Relaxed structures from a DFT study of these cases:
- W on Ga's site with added H near the interface of amorphous HfO2 on amorphous InGa3Zn2O8
- W on Ga's site near the interface of amorphous HfO2 on amorphous InGa3Zn2O8

They can include metastable forms and reference structures, such as a clean host or a free molecule. Learned potentials proposed many of the starting structures, and made any amorphous part.

A periodic cell (Ga29HHf40In10O160WZn20, charge +1, net moment 1 μB), relaxed in HSE06:
261
Lattice="11 0 0 0 11 0 0 0 25.96" pbc="T T T"
Ga 0.895 4.91 0.153
O 0.633 1.426 0.474
Ga 1.842 9.365 0.554
O 4.414 10.942 0.636
O 4.559 5.754 0.75
O 0.601 8.031 0.786
Zn 4.847 1.854 0.937
O 10.298 5.855 0.942
O 3.478 8.459 0.898
In 9.714 2.419 1.037
O 7.726 9.948 1.33
O 1.869 5.572 1.626
O 7.244 5.834 1.719
Zn 7.313 0.826 1.758
Zn 7.136 7.938 1.78
In 9.789 9.819 1.879
O 1.009 10.352 1.924
O 3.213 1.954 2.081
O 6.248 2.601 2.137
Zn 5.748 4.56 2.05
Ga 4.57 9.761 2.087
Ga 1.429 1.306 2.188
Zn 2.708 3.834 2.314
Ga 0.517 6.789 2.262
O 9.104 7.785 2.34
In 3.497 6.792 2.427
O 9.366 0.871 2.484
O 8.932 3.668 2.494
Ga 8.969 5.536 2.532
O 0.861 3.127 2.599
O 5.299 8.079 2.819
O 5.812 0.039 3.018
O 1.723 7.851 3.165
O 4.156 4.762 3.289
O 3.357 10.177 3.411
O 10.658 5.758 3.548
Zn 7.585 2.886 3.613
Zn 4.101 1.022 3.65
Ga 1.533 9.672 3.683
O 10.267 9.633 4.043
O 1.165 0.71 4.052
Ga 0.378 4.139 4.079
O 8.237 5.987 4.279
In 10.064 0.802 4.517
In 9.054 7.901 4.49
Ga 6.74 10.608 4.524
O 3.661 6.889 4.689
Ga 5.512 7.821 4.686
O 7.127 8.846 4.69
O 8.005 0.917 4.996
O 10.308 2.956 5.032
O 6.661 3.56 5.097
Ga 3.663 5.015 5.088
O 3.675 1.986 5.198
O 1.837 4.655 5.161
O 1.656 9.313 5.529
Ga 7.321 5.162 5.609
O 5.961 6.376 5.707
Ga 2.802 7.98 5.907
O 5.822 0.165 6.023
In 1.946 1.151 5.968
Zn 5.134 2.78 6.142
O 4.577 8.636 6.295
O 9.783 7.758 6.426
O 10.755 0.309 6.526
Zn 10.968 9.287 6.491
Ga 7.411 1.019 6.819
Ga 10.442 3.207 6.84
O 4.199 4.442 6.779
Zn 1.646 5.11 7.122
Ga 4.673 10.29 7.141
O 1.154 2.596 7.231
O 10.731 4.938 7.334
O 8.1 5.163 7.306
O 2.11 7.096 7.337
Zn 5.638 7.155 7.404
O 2.961 10.937 7.363
O 9.089 2.216 7.626
O 6.323 2.261 7.604
Ga 9.552 6.341 7.561
O 8.202 10.65 7.826
Ga 9.85 0.47 8.208
O 7.142 7.675 8.448
O 0.223 9.702 8.485
In 7.691 3.525 8.697
Ga 4.325 4.448 8.742
O 5.61 10.367 8.714
Ga 2.036 10.201 8.817
Zn 1.879 2.446 8.944
O 4.574 6.47 8.867
O 2.441 4.961 8.983
Ga 2.853 7.098 9.044
Ga 7.229 9.409 9.008
O 3.884 2.641 9.203
O 10.099 6.923 9.285
O 3.292 8.963 9.314
Zn 5.421 1.354 9.367
O 6.072 4.554 9.601
Ga 10.37 8.691 9.825
O 1.897 0.628 9.91
O 9.858 0.843 10.039
O 7.134 1.932 10.113
In 6.337 6.625 10.224
O 8.701 9.419 10.241
O 8.831 4.156 10.46
O 1.099 2.995 10.653
O 1.966 6.877 10.654
Ga 4.517 9.664 10.668
Ga 1.771 4.786 10.763
Ga 9.534 5.854 10.763
O 6.18 8.796 10.794
O 4.616 0.465 10.992
Zn 0.447 0.221 11.097
Ga 8.272 0.844 11.066
O 0.621 9.203 11.102
In 3.161 1.935 11.284
O 8.161 6.896 11.314
Zn 7.2 3.458 11.529
O 3.324 4.053 11.579
O 0.084 5.199 11.566
O 5.161 6.468 11.943
Ga 7.916 8.845 11.946
In 10.295 3.072 12.002
O 3.393 8.986 12.103
W 1.681 7.92 12.267
O 7.435 10.737 12.326
O 8.381 2.091 12.475
Ga 4.496 4.928 12.623
O 10.876 1.042 12.72
H 9.628 9.216 12.672
O 5.989 3.833 12.903
O 0.097 7.364 12.944
O 2.622 0.948 13.019
O 2.465 6.31 13.093
Zn 5.775 7.553 13.329
O 1.091 3.53 13.415
Zn 9.995 10.482 13.541
O 9.625 4.429 13.604
O 7.537 8.129 13.616
Zn 3.242 10.19 13.615
Hf 0.42 5.437 13.756
Hf 7.07 0.937 14.057
Hf 1.248 1.753 14.233
O 2.03 8.517 14.294
O 4.463 5.213 14.506
Zn 8.476 6.885 14.735
O 5.273 1.951 14.755
Hf 3.252 6.849 14.933
O 8.573 10.929 14.875
Hf 5.989 3.884 15.018
O 4.909 8.027 14.956
O 7.758 2.577 15.16
O 0.345 10.896 15.202
O 10.484 2.332 15.299
O 5.962 10.636 15.284
O 7.423 5.263 15.396
O 1.696 5.556 15.4
O 10.181 5.949 15.452
O 3.153 10.54 15.507
Hf 9.23 4.016 15.62
O 2.521 2.268 15.71
Hf 9.699 0.791 16.224
Hf 4.489 0.853 16.246
Hf 1.473 9.466 16.207
O 7.838 7.724 16.403
Hf 6.15 8.916 16.457
O 2.576 7.647 16.732
O 10.903 8.092 16.756
O 0.062 4.044 17.027
O 5.573 4.05 16.993
Hf 0.677 6.206 17.03
Hf 1.908 3.102 17.391
O 8.533 4.421 17.536
O 5.981 1.276 17.623
O 5.397 7.299 17.563
O 10.191 10.388 17.602
Hf 6.903 5.766 17.697
Hf 9.125 8.511 17.84
O 4.898 9.87 17.824
O 9.388 1.85 17.929
O 7.514 9.806 17.86
O 2.212 10.107 17.917
O 3.558 1.97 18.004
O 2.251 4.986 18.056
O 0.992 1.743 18.533
Hf 3.64 8.194 18.473
Hf 5.388 2.957 18.762
Hf 10.02 3.693 18.834
O 8.222 6.898 18.795
O 10.759 5.807 18.863
O 1.652 7.639 19.111
Hf 6.464 0.051 19.244
Hf 10.133 0.481 19.315
O 6.082 4.915 19.337
Hf 2.731 0.497 19.382
O 10.116 8.46 19.622
O 3.836 6.579 19.72
O 6.976 2.173 19.805
Hf 1.784 5.733 19.944
O 4.694 0.959 20.035
O 3.347 9.524 20.125
O 8.404 10.856 20.148
O 0.765 3.937 20.234
O 8.829 4.549 20.172
O 0.83 10.825 20.228
O 4.292 3.485 20.411
O 9.901 2.157 20.488
Hf 9.467 6.5 20.454
Hf 0.926 8.819 20.611
O 6.195 9.777 20.936
O 2.403 1.687 21.121
Hf 4.782 5.377 21.121
Hf 7.686 3.296 21.324
O 0.408 6.804 21.318
O 8.123 7.708 21.381
Hf 0.608 2.401 21.544
O 2.681 5.607 21.746
Hf 8.127 9.654 21.833
O 6.658 4.928 21.946
Hf 4.427 9.077 21.879
Hf 4.278 2.043 21.973
O 5.344 7.206 22.039
O 10.299 9.531 21.965
O 2.331 8.453 22.148
O 9.129 5.635 22.419
O 6.286 2.171 22.501
O 4.256 10.995 22.531
O 4.273 3.986 22.876
Hf 7.26 6.679 22.942
O 8.744 2.834 22.982
Hf 1.682 6.785 23.084
O 0.53 3.528 23.161
O 0.45 0.988 23.26
O 7.246 8.717 23.512
O 8.695 10.784 23.515
Hf 10.685 10.201 23.773
Hf 9.669 4.425 23.916
O 3.199 1.751 24.049
O 0.366 8.249 23.971
O 4.3 8.946 24.028
Hf 7.148 2.195 24.404
O 3.152 6.359 24.409
O 0.345 5.83 24.501
O 5.833 5.951 24.477
Hf 3.961 10.89 24.557
O 6.112 0.328 24.658
Hf 1.307 2.199 24.703
Hf 4.185 4.483 24.749
O 8.558 6.503 24.687
O 1.945 10.375 24.999
O 8.082 3.9 25.118
Hf 7.522 9.97 25.166
O 5.468 3.018 25.386
Hf 10.225 7.396 25.394
Hf 4.676 7.465 25.357
O 10.72 3.527 25.548
O 2.377 3.844 25.526
O 9.628 9.424 25.521
Zn 7.253 5.485 25.811
O 8.226 1.252 25.898
O 6.35 8.36 25.955

A periodic cell (Ga29HHf40In10O160WZn20, charge +3, net moment 1 μB), relaxed in HSE06:
261
Lattice="11 0 0 0 11 0 0 0 25.96" pbc="T T T"
O 6.379 8.419 0.054
Ga 0.924 4.985 0.167
O 0.657 1.46 0.455
Ga 1.879 9.411 0.586
O 4.585 5.809 0.738
O 4.438 10.987 0.655
O 0.674 8.048 0.8
O 10.329 5.918 0.948
O 3.516 8.51 0.92
Zn 4.878 1.902 0.959
In 9.763 2.479 1.069
O 7.759 10.001 1.395
O 1.895 5.614 1.659
O 7.277 5.891 1.738
Zn 7.352 0.891 1.809
Zn 7.164 7.985 1.836
In 9.817 9.862 1.943
O 1.032 10.391 1.958
O 3.223 1.988 2.083
Zn 5.787 4.604 2.055
Ga 4.604 9.804 2.111
Ga 1.44 1.338 2.191
O 6.276 2.652 2.159
Zn 2.718 3.864 2.301
Ga 0.55 6.842 2.297
In 3.528 6.828 2.437
O 9.14 7.825 2.402
O 9.425 0.924 2.51
O 8.964 3.728 2.519
O 0.853 3.151 2.584
Ga 8.996 5.597 2.568
O 5.321 8.116 2.848
O 5.828 0.088 3.037
O 1.755 7.905 3.208
O 4.185 4.774 3.274
O 3.394 10.215 3.442
Zn 7.617 2.94 3.63
O 10.691 5.797 3.567
Zn 4.104 1.067 3.658
Ga 1.58 9.735 3.727
O 1.206 0.762 4.089
Ga 0.386 4.163 4.072
O 10.265 9.686 4.121
O 8.274 6.022 4.329
In 10.098 0.856 4.542
Ga 6.745 10.646 4.543
In 9.056 7.946 4.553
O 3.688 6.872 4.688
Ga 5.523 7.848 4.711
O 7.129 8.887 4.737
O 8.015 0.976 4.972
O 10.332 2.997 5.063
O 6.721 3.582 5.145
Ga 3.674 4.99 5.07
O 3.702 2.058 5.196
O 1.858 4.611 5.164
O 1.658 9.327 5.567
Ga 7.351 5.197 5.655
O 5.993 6.412 5.734
Ga 2.777 7.957 5.859
In 1.961 1.314 6.007
O 5.838 0.2 6.056
Zn 5.179 2.806 6.138
O 4.543 8.655 6.298
O 9.74 7.837 6.524
Zn 10.951 9.363 6.48
O 10.804 0.39 6.56
Ga 7.45 1.123 6.774
O 4.214 4.445 6.777
Ga 10.443 3.291 6.866
Zn 1.695 5.054 7.146
Ga 4.648 10.315 7.124
O 1.133 2.669 7.34
O 2.106 7.039 7.282
O 2.961 0.029 7.37
O 10.761 5.016 7.356
O 8.113 5.184 7.364
Zn 5.583 7.152 7.416
O 6.346 2.294 7.629
Ga 9.553 6.373 7.616
O 9.097 2.281 7.653
O 8.253 10.713 7.721
Ga 9.882 0.554 8.228
O 7.026 7.707 8.538
O 0.159 9.788 8.542
Ga 4.331 4.325 8.717
O 5.594 10.293 8.734
In 7.713 3.546 8.756
Ga 7.289 9.47 8.776
Ga 1.961 10.383 8.782
O 4.491 6.498 8.858
O 2.506 4.734 9.027
Ga 2.814 7.204 8.96
Zn 1.73 2.749 9.145
O 3.911 2.507 9.224
Zn 5.471 1.303 9.321
O 3.14 9.063 9.311
O 9.866 6.99 9.384
O 6.032 4.515 9.568
Ga 10.163 8.777 9.805
O 1.794 0.79 9.959
O 9.871 0.904 10.08
O 7.177 1.827 10.116
O 8.507 9.586 10.207
In 6.147 6.561 10.254
O 1.75 6.834 10.38
O 0.625 3.601 10.645
O 8.752 4.253 10.636
Ga 4.395 9.597 10.635
Ga 1.959 4.901 10.885
Ga 9.333 6 10.937
Ga 8.229 0.563 11.031
O 4.718 0.324 11.059
Zn 0.427 0.161 11.159
O 5.79 8.546 11.174
O 0.344 9.149 11.185
In 3.294 1.737 11.267
O 7.858 6.931 11.442
Zn 7.14 3.291 11.568
O 3.266 3.733 11.655
O 4.857 6.08 11.832
In 10.122 2.874 11.99
W 1.386 7.729 12.139
O 3.197 8.808 12.083
O 10.674 6.525 12.165
Ga 7.456 8.62 12.257
O 7.455 10.501 12.427
O 8.237 1.857 12.488
O 2.061 5.876 12.602
Ga 4.43 4.602 12.731
O 10.688 0.844 12.763
O 2.428 0.804 12.907
Zn 4.797 7.636 12.878
H 9.827 7.888 12.882
O 5.923 3.515 12.983
O 9.201 8.474 13.344
O 0.961 3.352 13.398
O 9.589 4.288 13.505
Zn 2.995 10.055 13.52
Hf 0.436 5.239 13.732
Zn 9.899 10.258 13.665
O 6.682 7.895 13.832
O 1.154 8.258 13.799
Hf 7.036 0.819 14.047
Hf 1.134 1.576 14.261
O 4.315 4.801 14.605
Zn 8.332 6.923 14.709
O 4.194 7.666 14.737
O 5.286 1.692 14.98
O 5.782 10.324 14.996
O 8.442 10.809 14.989
Hf 5.986 3.632 15.102
O 7.742 2.468 15.181
O 0.218 10.783 15.155
O 10.367 2.214 15.324
O 1.686 5.593 15.3
O 10.113 5.906 15.328
O 7.377 5.165 15.373
O 2.885 10.365 15.364
Hf 9.186 3.947 15.555
Hf 5.889 8.406 15.703
O 2.294 2.181 15.751
Hf 3.569 6.189 15.876
Hf 4.535 0.301 16.316
Hf 9.61 0.7 16.312
O 7.724 7.843 16.405
Hf 1.278 9.567 16.466
O 2.362 7.726 16.784
O 10.724 8.089 16.751
Hf 0.518 6.214 16.882
O 5.572 3.933 17.037
O 0.047 4.063 16.971
O 5.226 6.761 16.976
O 4.926 9.414 17.264
Hf 1.893 3.107 17.397
O 8.554 4.38 17.49
O 10.644 10.454 17.58
Hf 6.952 5.652 17.674
O 5.812 0.993 17.777
O 2.326 5.154 17.813
Hf 9.058 8.581 17.875
O 2.489 10.324 17.881
O 9.381 1.835 17.973
O 3.506 2.099 18.138
O 8.154 10.353 18.179
Hf 3.557 8.376 18.494
O 0.95 1.854 18.601
Hf 5.324 2.932 18.83
Hf 10.081 3.67 18.814
O 10.804 5.917 18.803
O 8.176 6.946 18.765
O 1.654 7.894 19.222
Hf 10.072 0.456 19.345
O 6.053 4.954 19.307
Hf 6.683 0.266 19.518
Hf 2.773 0.651 19.482
O 3.869 6.682 19.567
O 10.033 8.599 19.661
O 7.039 2.297 19.806
Hf 1.795 5.89 19.844
O 8.855 4.588 20.081
O 3.633 9.69 20.052
O 4.77 1.121 20.151
O 0.849 4.051 20.151
O 0.865 10.852 20.203
O 4.282 3.582 20.447
Hf 9.456 6.523 20.438
O 9.982 2.23 20.464
O 8.483 0.144 20.573
Hf 0.799 8.908 20.754
O 6.303 9.869 21.005
Hf 4.786 5.476 21.076
O 2.428 1.773 21.194
O 0.379 6.844 21.312
Hf 7.755 3.419 21.385
O 8.198 7.755 21.439
Hf 0.642 2.532 21.537
O 2.705 5.753 21.639
O 6.64 5.009 21.912
Hf 4.491 9.175 21.895
O 5.375 7.292 22.006
Hf 8.204 9.707 21.992
Hf 4.311 2.161 22.056
O 2.375 8.545 22.091
O 10.331 9.596 22.093
O 9.082 5.562 22.352
O 6.327 2.282 22.518
O 4.298 0.082 22.561
O 4.271 4.114 22.892
Hf 7.273 6.72 22.949
O 8.786 2.881 23.023
Hf 1.737 6.858 23.08
O 0.562 3.634 23.156
O 0.486 1.076 23.27
O 7.282 8.751 23.595
O 8.762 10.837 23.655
Hf 10.777 10.297 23.904
Hf 9.691 4.502 23.952
O 0.447 8.321 23.999
O 4.332 9.014 24.04
O 3.239 1.827 24.084
Hf 7.191 2.245 24.441
O 3.196 6.436 24.385
O 0.392 5.896 24.492
O 5.884 6.029 24.487
O 8.646 6.51 24.642
Hf 3.991 10.954 24.585
O 6.146 0.378 24.681
Hf 1.334 2.288 24.709
Hf 4.223 4.555 24.787
O 1.953 10.421 25.018
O 8.107 3.956 25.148
Hf 7.559 10.037 25.25
O 5.497 3.071 25.398
Hf 4.719 7.539 25.374
Hf 10.283 7.452 25.41
O 2.409 3.925 25.544
O 10.755 3.591 25.561
O 9.691 9.463 25.606
Zn 7.307 5.563 25.828
O 8.245 1.31 25.954

A periodic cell (Ga29HHf40In10O160WZn20, net moment 2 μB), relaxed in HSE06:
261
Lattice="11 0 0 0 11 0 0 0 25.96" pbc="T T T"
Ga 0.886 4.9 0.147
O 0.633 1.434 0.491
Ga 1.836 9.361 0.559
O 4.414 10.94 0.638
O 4.554 5.748 0.759
O 0.581 8.037 0.783
Zn 4.846 1.852 0.941
O 10.292 5.848 0.94
O 3.473 8.455 0.898
In 9.704 2.413 1.034
O 7.717 9.947 1.323
O 1.867 5.574 1.611
O 7.241 5.827 1.718
Zn 7.306 0.824 1.752
Zn 7.131 7.933 1.781
In 9.784 9.816 1.874
O 1.008 10.353 1.924
O 3.218 1.958 2.089
O 6.25 2.603 2.135
Zn 5.746 4.559 2.067
Ga 4.569 9.763 2.089
Ga 1.432 1.313 2.2
Zn 2.71 3.842 2.312
Ga 0.516 6.786 2.252
O 9.096 7.785 2.333
In 3.497 6.796 2.435
O 9.363 0.868 2.481
O 8.93 3.664 2.491
Ga 8.968 5.532 2.532
O 0.874 3.138 2.619
O 5.3 8.085 2.82
O 5.808 0.044 3.023
O 1.724 7.85 3.149
O 4.144 4.779 3.299
O 3.353 10.175 3.409
O 10.662 5.762 3.543
Zn 7.593 2.87 3.62
Zn 4.092 1.019 3.665
Ga 1.526 9.666 3.682
O 10.274 9.633 4.026
O 1.171 0.713 4.052
Ga 0.392 4.154 4.098
O 8.242 5.992 4.271
In 10.074 0.809 4.515
In 9.062 7.904 4.489
Ga 6.748 10.627 4.528
O 3.664 6.914 4.706
Ga 5.517 7.844 4.691
O 7.139 8.864 4.678
O 8.013 0.945 4.982
O 10.315 2.97 5.036
O 6.645 3.581 5.072
Ga 3.659 5.04 5.102
O 3.67 1.971 5.22
O 1.832 4.695 5.192
O 1.655 9.306 5.523
Ga 7.323 5.169 5.602
O 5.984 6.404 5.704
Ga 2.828 8.009 5.945
O 5.842 0.188 6.026
In 1.939 1.131 5.992
Zn 5.136 2.788 6.147
O 4.605 8.662 6.298
O 9.795 7.759 6.422
O 10.769 0.307 6.509
Zn 10.985 9.279 6.517
Ga 7.443 1.043 6.824
Ga 10.456 3.228 6.847
O 4.229 4.463 6.766
O 1.151 2.588 7.238
Zn 1.64 5.179 7.162
Ga 4.692 10.318 7.151
O 10.732 4.961 7.345
O 8.11 5.171 7.291
O 2.134 7.153 7.39
Zn 5.69 7.174 7.411
O 2.961 10.904 7.368
O 9.104 2.222 7.614
O 6.35 2.287 7.592
Ga 9.54 6.367 7.588
O 8.23 10.661 7.814
Ga 9.882 0.472 8.21
O 7.208 7.681 8.439
O 0.227 9.728 8.487
In 7.72 3.549 8.703
Ga 4.348 4.477 8.733
O 5.641 10.396 8.71
Zn 1.911 2.494 8.942
O 4.609 6.501 8.852
Ga 2.045 10.203 8.859
O 2.468 4.969 8.983
Ga 7.26 9.42 9.013
Ga 2.901 7.133 9.102
O 3.913 2.668 9.165
O 10.123 6.951 9.296
Zn 5.454 1.407 9.359
O 3.317 8.997 9.385
O 6.092 4.578 9.574
O 1.927 0.663 9.902
Ga 10.393 8.715 9.863
O 9.897 0.879 10.029
O 7.175 1.962 10.107
In 6.377 6.625 10.237
O 8.728 9.466 10.247
O 8.842 4.211 10.451
O 1.163 3.011 10.669
O 2.059 6.85 10.712
O 6.235 8.826 10.738
Ga 4.583 9.733 10.673
Ga 1.828 4.823 10.798
Ga 9.583 5.895 10.803
O 4.658 0.536 10.976
Zn 0.483 0.234 11.095
Ga 8.312 0.868 11.057
O 0.663 9.242 11.08
In 3.18 1.968 11.284
O 8.195 6.927 11.334
Zn 7.267 3.485 11.55
O 3.384 4.062 11.586
O 0.109 5.17 11.564
O 5.171 6.481 11.91
Ga 7.918 8.859 11.943
In 10.34 3.096 12.008
O 3.772 8.989 12.237
W 1.712 7.931 12.324
O 7.437 10.78 12.311
O 8.445 2.115 12.458
Ga 4.537 4.968 12.635
O 10.89 1.012 12.729
H 9.575 9.169 12.719
O 6.043 3.867 12.907
O 0.03 7.315 12.91
O 2.633 0.953 13.008
Zn 5.409 7.973 13.093
O 2.463 6.24 13.154
O 1.075 3.521 13.418
O 7.286 8.201 13.542
Zn 10.023 10.447 13.539
O 9.613 4.454 13.609
Zn 3.266 10.215 13.608
Hf 0.414 5.488 13.775
Hf 7.081 0.914 14.056
Hf 1.249 1.753 14.216
O 2.042 8.487 14.313
O 4.475 5.159 14.533
Zn 8.159 6.883 14.594
O 5.274 1.946 14.715
O 8.582 10.907 14.869
Hf 6.006 3.859 15.003
Hf 3.266 6.775 14.954
O 4.875 8.002 14.987
O 7.776 2.556 15.155
O 0.35 10.879 15.212
O 10.507 2.331 15.315
O 5.952 10.64 15.285
O 7.427 5.253 15.412
O 1.707 5.497 15.451
O 10.206 5.921 15.501
O 3.164 10.532 15.508
Hf 9.257 4.033 15.616
O 2.553 2.238 15.697
Hf 9.7 0.786 16.214
Hf 4.46 0.886 16.21
Hf 1.49 9.433 16.183
O 7.837 7.75 16.334
Hf 6.125 8.89 16.423
O 2.572 7.611 16.751
O 10.916 8.09 16.758
O 5.582 4.013 16.992
Hf 0.665 6.194 17.03
O 0.051 4.016 17.058
Hf 1.893 3.086 17.366
O 8.521 4.388 17.544
O 5.947 1.248 17.612
O 5.402 7.256 17.558
O 10.159 10.376 17.598
Hf 6.886 5.728 17.702
Hf 9.115 8.493 17.797
O 9.378 1.827 17.934
O 4.912 9.814 17.874
O 7.502 9.78 17.851
O 2.211 10.082 17.911
O 3.542 1.959 17.999
O 2.253 4.937 18.088
O 0.992 1.728 18.53
Hf 3.638 8.165 18.471
Hf 5.367 2.928 18.759
Hf 10 3.669 18.836
O 8.221 6.879 18.759
O 10.755 5.784 18.875
O 1.644 7.609 19.121
Hf 6.423 10.997 19.211
Hf 10.094 0.449 19.312
O 6.071 4.885 19.345
Hf 2.701 0.48 19.365
O 10.103 8.446 19.603
O 3.832 6.559 19.727
O 6.952 2.15 19.796
Hf 1.767 5.703 19.946
O 4.665 0.937 20.03
O 3.307 9.501 20.134
O 8.366 10.83 20.141
O 8.812 4.54 20.18
O 0.803 10.811 20.224
O 0.734 3.921 20.266
O 4.274 3.466 20.413
Hf 9.456 6.494 20.438
O 9.873 2.13 20.489
Hf 0.917 8.8 20.595
O 6.162 9.749 20.931
O 2.381 1.664 21.127
Hf 4.768 5.357 21.122
Hf 7.664 3.273 21.306
O 0.389 6.796 21.322
O 8.091 7.689 21.363
Hf 0.583 2.372 21.541
O 2.665 5.593 21.752
Hf 8.095 9.634 21.82
O 6.646 4.909 21.949
Hf 4.4 9.058 21.877
Hf 4.258 2.02 21.96
O 5.324 7.187 22.046
O 10.266 9.513 21.954
O 2.309 8.443 22.158
O 9.12 5.639 22.424
O 6.268 2.154 22.498
O 4.241 10.977 22.532
O 4.257 3.967 22.876
Hf 7.246 6.663 22.938
O 8.728 2.821 22.97
Hf 1.665 6.774 23.08
O 0.514 3.502 23.163
O 0.429 0.967 23.271
O 7.227 8.699 23.507
O 8.666 10.772 23.504
Hf 10.651 10.183 23.757
Hf 9.66 4.408 23.901
O 3.186 1.736 24.049
O 0.346 8.239 23.969
O 4.287 8.933 24.032
Hf 7.137 2.185 24.393
O 3.137 6.346 24.413
O 0.33 5.818 24.498
O 5.819 5.936 24.478
Hf 3.952 10.879 24.558
O 6.102 0.318 24.656
Hf 1.296 2.182 24.704
Hf 4.174 4.471 24.742
O 8.537 6.505 24.692
O 1.944 10.373 25.009
O 8.069 3.894 25.102
Hf 7.505 9.954 25.16
O 5.459 3.007 25.381
Hf 10.208 7.386 25.391
Hf 4.663 7.452 25.358
O 10.707 3.519 25.546
O 2.366 3.831 25.522
O 9.607 9.414 25.511
Zn 7.242 5.473 25.812
O 8.22 1.251 25.892
O 6.337 8.35 25.957
